Relaxed surfaces of Ca4TiN4 (P-1)

Miller indices refer to the conventional cell with roughly a = 6.0 Å, b = 6.0 Å, c = 9.0 Å, alpha = 71.6°, beta = 79.5°, gamma = 68.3°. A slab's termination, or an adsorbate's site, needn't be the most stable one. Unless it was free, the lattice is the bulk crystal's, which may come from another functional.

A (101) slab (24 Ca, 24 N and 6 Ti atoms), relaxed in r2SCAN:
54
Lattice="6.0084 0 0 0.5756 9.8054 0 0 0 28.8893" pbc="T T F"
Ca 3.7 1.323 7.563
Ca 2.584 6.98 8.103
N 3.271 9.189 8.15
N 2.848 3.175 8.565
Ca 0.543 2.909 8.67
Ca 5.345 8.288 8.688
N 5.734 0.73 8.822
N 4.327 6.161 9.272
Ti 1.947 9.61 9.483
Ti 3.673 4.379 9.824
N 1.314 7.824 9.9
N 5.281 3.572 10.576
Ca 0.352 5.754 10.598
Ca 4.25 1.382 10.673
N 2.084 0.425 11.176
Ca 3.4 7.133 11.314
N 2.527 4.726 11.371
Ca 1.088 2.568 11.814
Ca 0.786 8.718 12.25
Ca 4.52 4.162 12.826
N 5.426 6.592 12.76
N 5.107 0.935 12.936
Ca 2.923 0.128 13.418
Ca 1.547 5.513 13.498
N 2.652 7.722 13.602
N 0.548 3.387 14.059
Ti 4.24 6.842 14.318
Ti 5.869 1.654 14.571
N 3.553 5.109 14.83
N 1.449 0.774 15.287
Ca 2.554 2.983 15.392
Ca 1.178 8.368 15.471
N 5.003 7.561 15.953
N 4.683 1.904 16.129
Ca 5.59 4.334 16.064
Ca 3.89 9.584 16.639
Ca 3.013 5.928 17.075
N 1.574 3.77 17.519
Ca 0.701 1.363 17.575
N 2.017 8.071 17.713
Ca 5.859 7.114 18.216
Ca 3.749 2.742 18.291
N 4.828 4.924 18.313
N 2.786 0.672 18.99
Ti 0.427 4.117 19.065
Ti 2.729 8.692 19.406
N 5.783 2.335 19.617
N 4.376 7.766 20.067
Ca 4.764 0.208 20.201
Ca 3.558 5.587 20.22
N 1.253 5.321 20.325
N 1.406 9.112 20.74
Ca 1.517 1.516 20.786
Ca 6.41 7.173 21.326

A (011) slab (16 Ca, 16 N and 4 Ti atoms), relaxed in r2SCAN:
36
Lattice="5.9718 0 0 0.628 9.0611 0 0 0 24.888" pbc="T T F"
Ca 5.612 0.724 7.588
N 4.729 2.624 8.429
Ca 6.323 6.019 8.388
N 2.533 5.347 8.668
Ca 3.293 7.527 8.818
N 1.53 0.619 8.889
Ti 3.906 4.113 9.33
N 5.6 8.176 9.294
Ca 0.923 2.925 9.383
Ca 3.696 1.186 10.024
N 5.469 4.945 10.209
Ti 1.209 8.947 10.342
N 2.947 3.307 10.807
N 2.493 7.678 11.138
Ca 1.727 5.369 11.194
Ca 4.856 6.945 11.396
N 5.891 1.273 11.496
Ca 4.936 3.488 12.161
Ca 1.823 2.396 12.727
N 0.869 4.611 13.392
Ca 2.532 8 13.492
Ca 5.033 0.515 13.694
N 4.895 7.267 13.75
N 3.813 2.577 14.081
Ti 6.179 5.998 14.546
N 1.29 0.939 14.679
Ca 3.064 4.698 14.864
Ca 5.837 2.959 15.505
Ti 2.854 1.771 15.558
N 1.788 6.769 15.594
N 5.23 5.265 15.999
Ca 4.094 7.418 16.07
N 4.227 0.537 16.22
N 2.031 3.26 16.459
Ca 1.065 8.926 16.5
Ca 1.147 5.16 17.3

A (-113) slab (40 Ca, 40 N and 10 Ti atoms), relaxed in r2SCAN:
90
Lattice="9.9336 0 0 -2.3531 12.3566 0 0 0 25.2962" pbc="T T F"
Ti -0.789 6.64 7.847
Ca 1.474 8.876 7.796
Ca 4.092 1.11 7.873
Ca 0.91 3.9 7.896
N 1.042 6.397 7.949
Ca 3.885 11.131 7.881
N 1.342 11.213 7.935
N 6.535 1.319 8.037
N 0.201 1.764 7.995
Ca 6.474 3.654 8.041
Ca 6.308 8.959 8.035
Ca -1.121 11.08 8.066
N 3.9 8.703 8.213
N 6.348 11.292 8.172
N -1.208 8.397 8.281
Ti 8.515 0.85 8.358
N 8.253 5.183 8.687
Ca 3.39 6.391 8.65
N 4.79 4.601 9.424
Ca 1.201 1.242 10.126
Ti 4.078 8.921 10.113
N 3.742 1.532 10.197
Ca 9.016 3.466 10.221
N 1.581 3.833 10.176
Ca 6.517 6.197 10.166
N 8.53 1.12 10.327
Ca 1.366 11.321 10.257
Ca 6.186 0.957 10.428
Ti 3.51 3.448 10.43
N 5.997 8.594 10.399
Ca 0.959 6.175 10.466
Ca 6.341 11.088 10.53
N -1.033 11.155 10.495
N 3.758 10.774 10.612
N 2.898 7.536 10.845
Ca -1.477 8.792 10.756
N -0.301 7.167 12.177
N 3.723 3.686 12.342
Ca 4.058 6.049 12.325
Ti -0.879 11.406 12.388
N 8.739 3.912 12.517
N 6.517 6.096 12.543
Ca 1.53 8.706 12.495
Ca 3.688 1.261 12.625
Ca 1.256 3.476 12.64
Ca 8.633 1.394 12.656
Ca 6.201 3.61 12.671
N 1.15 0.959 12.779
Ca 6.006 8.522 12.801
N 1.02 11.132 12.753
Ti 8.415 5.821 12.908
N 6.167 1.184 12.955
Ca 3.479 11.178 12.971
N 7.838 10.06 13.12
Ca -0.921 8.436 14.54
N 4.639 9.691 14.451
N 3.778 6.453 14.684
Ca 1.195 6.139 14.766
N 8.569 6.072 14.801
Ca 6.577 11.052 14.83
Ti 6.379 1.422 14.866
Ca 3.703 3.914 14.868
N 1.539 8.634 14.897
N 1.36 3.75 14.969
Ca 6.17 5.906 15.039
N 8.309 1.038 15.12
Ca 0.874 1.405 15.075
N 6.147 3.339 15.099
Ca 1.02 11.03 15.13
Ca 8.689 3.629 15.17
Ti 3.458 8.306 15.183
N 5.1 0.269 15.872
Ca 4.146 10.836 16.646
N -0.717 12.044 16.609
Ti 1.374 4.02 16.938
N -1.189 8.83 17.015
N 1.188 5.936 17.124
N 3.637 8.524 17.083
Ca 8.658 6.148 17.23
Ca 3.415 1.217 17.255
N -0.245 3.107 17.301
N 3.354 3.552 17.26
Ca 1.229 8.269 17.261
N 6.494 10.83 17.347
Ca 8.979 0.97 17.4
Ca 5.797 3.761 17.423
N 6.194 6.014 17.361
Ca 3.652 6.097 17.415
Ti -1.608 10.588 17.449
Ca 6.062 8.351 17.5

A (10-1) slab (24 Ca, 24 N and 6 Ti atoms), relaxed in r2SCAN:
54
Lattice="6.0084 0 0 -0.9538 10.4762 0 0 0 27.6177" pbc="T T F"
Ca 0.743 1.669 7.686
Ca 0.84 7.387 7.807
N 0.633 9.789 7.773
N -0.146 3.945 8.115
Ca 4.222 5.578 8.235
Ca 3.481 0.294 8.641
N 2.501 2.597 8.929
N 2.171 6.015 9.144
Ti 1.382 4.204 9.179
N 5.165 7.654 9.391
Ti -0.16 9.554 9.446
N 5.607 0.604 9.761
Ca 4.703 2.865 9.978
Ca 2.964 7.842 10.4
N 1.438 9.852 10.596
Ca 1.664 1.733 11.005
N 0.7 3.974 10.982
Ca 0.167 6.325 11.159
Ca 4.293 0.185 11.956
N 3.751 2.52 12.208
Ca 2.79 4.771 12.151
N 2.073 7.128 12.507
Ca 0.659 9.134 12.736
Ca -0.265 3.611 13.109
N 4.822 5.908 13.259
N 4.422 9.218 13.519
Ti 3.649 7.44 13.61
Ti 3.069 2.311 14.007
N 2.297 0.532 14.099
N 1.897 3.843 14.358
Ca 0.975 6.14 14.509
Ca 0.051 0.616 14.882
N 4.645 2.622 15.11
N 2.968 7.23 15.409
Ca 3.929 4.98 15.466
Ca 2.426 9.566 15.662
Ca 0.543 3.426 16.458
N 0.01 5.777 16.636
Ca 5.055 8.018 16.613
N 4.327 10.374 17.022
Ca 3.755 1.908 17.218
Ca 2.015 6.885 17.64
N 1.112 9.147 17.857
Ti 0.871 0.196 18.171
N 1.554 2.096 18.226
Ti 5.337 5.546 18.439
N 4.548 3.735 18.474
N 4.218 7.153 18.689
Ca 3.238 9.457 18.977
Ca 2.497 4.172 19.383
N 0.856 5.805 19.503
Ca -0.129 2.363 19.811
N -0.876 10.438 19.845
Ca -0.033 8.081 19.932

A (1-12) slab (40 Ca, 40 N and 10 Ti atoms), relaxed in r2SCAN with the first 20 atoms held:
90
Lattice="9.9336 0 0 2.724 11.4924 0 0 0 26.9059" pbc="T T F"
N 2.406 9.848 11.983
N 5.634 11.07 12.452
N 8.79 2.266 13.183
Ca 3.891 4.658 13.19
Ti 6.148 6.799 13.159
Ca 1.785 7.399 13.34
Ca 8.847 4.819 13.439
N 6.319 4.889 13.41
N 4.236 7.097 13.431
Ca 8.769 9.177 13.383
N 6.025 0.069 13.475
Ca 1.413 2.348 13.467
N 3.941 2.277 13.496
Ca 4.216 9.481 13.523
Ca 11.2 11.259 13.566
Ti 4.112 0.368 13.747
Ca 6.369 2.508 13.716
N 1.47 4.901 13.723
N 7.351 7.588 14.454
N 10.578 8.811 14.923
Ca 3.829 9.066 8.157
Ti 6.072 11.234 8.308
Ca 11.355 6.765 8.449
Ca 8.947 9.078 8.444
N 1.483 0.022 8.475
Ca 9.031 0.069 8.477
Ca 6.057 2.288 8.514
N 2.134 4.511 8.512
N 8.803 6.824 8.496
Ca 6.355 6.962 8.49
N 6.359 9.448 8.503
N 5.967 4.517 8.593
Ca 8.508 4.594 8.582
Ca 1.47 2.414 8.708
N 3.953 6.871 8.717
N 11.42 9.353 8.755
Ti 3.963 4.969 8.939
N 4.485 0.785 9.384
N 7.993 1.678 9.802
Ti 11.117 9.036 10.689
Ca 8.856 6.91 10.79
N 3.925 4.635 10.854
N 9.194 9.393 10.923
Ca 6.758 9.507 10.904
Ca 6.415 0.221 11.034
N 1.087 2.296 11.025
N 8.885 4.46 10.991
Ca 6.361 4.714 10.978
Ca 1.446 4.77 11.002
Ca 3.9 7.149 11.021
N 11.272 7.181 10.99
Ca 3.846 11.418 10.978
Ca 3.523 2.144 11.143
Ti 9.094 2.594 11.253
N 6.457 7.191 11.292
N 6.527 11.468 15.614
Ti 1.167 4.572 15.653
Ca 6.737 5.022 15.763
Ca 6.36 0.017 15.885
Ca 8.814 2.396 15.904
Ca 3.9 2.452 15.928
N 1.376 2.706 15.915
N 9.173 4.87 15.881
Ca 3.846 6.945 15.872
Ca 9.139 7.241 15.928
N 11.645 11.478 15.916
Ca 6.227 9.152 16.002
N 3.79 9.265 15.983
Ca 1.404 0.256 16.116
N 6.335 2.531 16.052
Ti 11.801 9.622 16.217
N 2.267 5.488 17.104
N 5.776 6.381 17.522
Ti 6.298 2.197 17.967
N 6.307 0.296 18.189
Ca 8.79 4.752 18.198
N 11.498 9.306 18.151
Ca 1.753 2.573 18.324
N 4.293 2.649 18.313
Ca 3.905 0.205 18.416
N 1.457 0.343 18.41
N 8.126 2.656 18.394
Ca 4.203 4.878 18.392
N 8.777 7.144 18.431
Ca 11.163 7.097 18.429
N 6.625 9.211 18.403
Ca 8.839 0.401 18.457
Ca 4.037 9.581 18.462
Ti 6.913 7.425 18.597
Ca 9.155 9.593 18.749

A (110) slab (24 Ca, 24 N and 6 Ti atoms), relaxed in r2SCAN:
54
Lattice="6.6972 0 0 1.0764 8.892 0 0 0 28.9332" pbc="T T F"
Ca 2.657 6.695 7.695
N 1.321 4.954 8.273
Ca 6.104 1.73 8.44
Ca 2.731 2.948 8.415
N 4.001 1.054 8.814
N 1.912 8.776 8.872
Ca 6.614 7.229 8.98
N 4.334 6.914 9.122
Ti 3.79 8.699 9.506
Ti 0.877 4.467 10.074
N 6.108 3.175 10.299
Ca 4.492 5.093 10.474
N 2.489 3.526 10.675
N 6.962 5.99 11.069
Ca 4.225 1.913 11.157
N 2.735 0.087 11.432
Ca 0.896 1.631 11.361
Ca 2.236 7.185 11.79
Ca 5.655 7.589 12.232
N 4.088 5.904 12.824
Ca 5.997 4.288 13.017
Ca 2.669 3.925 13.093
N 7.595 8.555 13.346
N 4.414 2.25 13.609
N 0.826 2.514 13.615
Ca 2.414 0.585 13.833
Ti 6.074 1.38 14.166
Ti 4.136 6.085 14.767
Ca 1.098 6.88 15.1
N 2.686 4.95 15.318
N 5.795 5.214 15.325
N 3.691 7.802 15.588
Ca 0.843 3.54 15.841
Ca 4.213 3.177 15.917
N 6.122 1.561 16.109
Ca 5.63 8.767 16.701
Ca 1.276 0.28 17.143
N 7.475 7.378 17.502
Ca 2.616 5.834 17.573
Ca 5.984 5.552 17.776
N 3.247 1.474 17.864
N 1.023 3.938 18.258
Ca 5.717 2.372 18.459
N 4.101 4.29 18.634
Ti 2.636 2.998 18.86
Ti 7.496 7.658 19.427
N 5.876 0.55 19.812
Ca 3.595 0.235 19.953
N 6.208 6.411 20.119
N 2.676 7.581 20.062
Ca 0.781 4.517 20.519
Ca 4.105 5.734 20.493
N 2.191 2.51 20.661
Ca 0.856 0.77 21.239
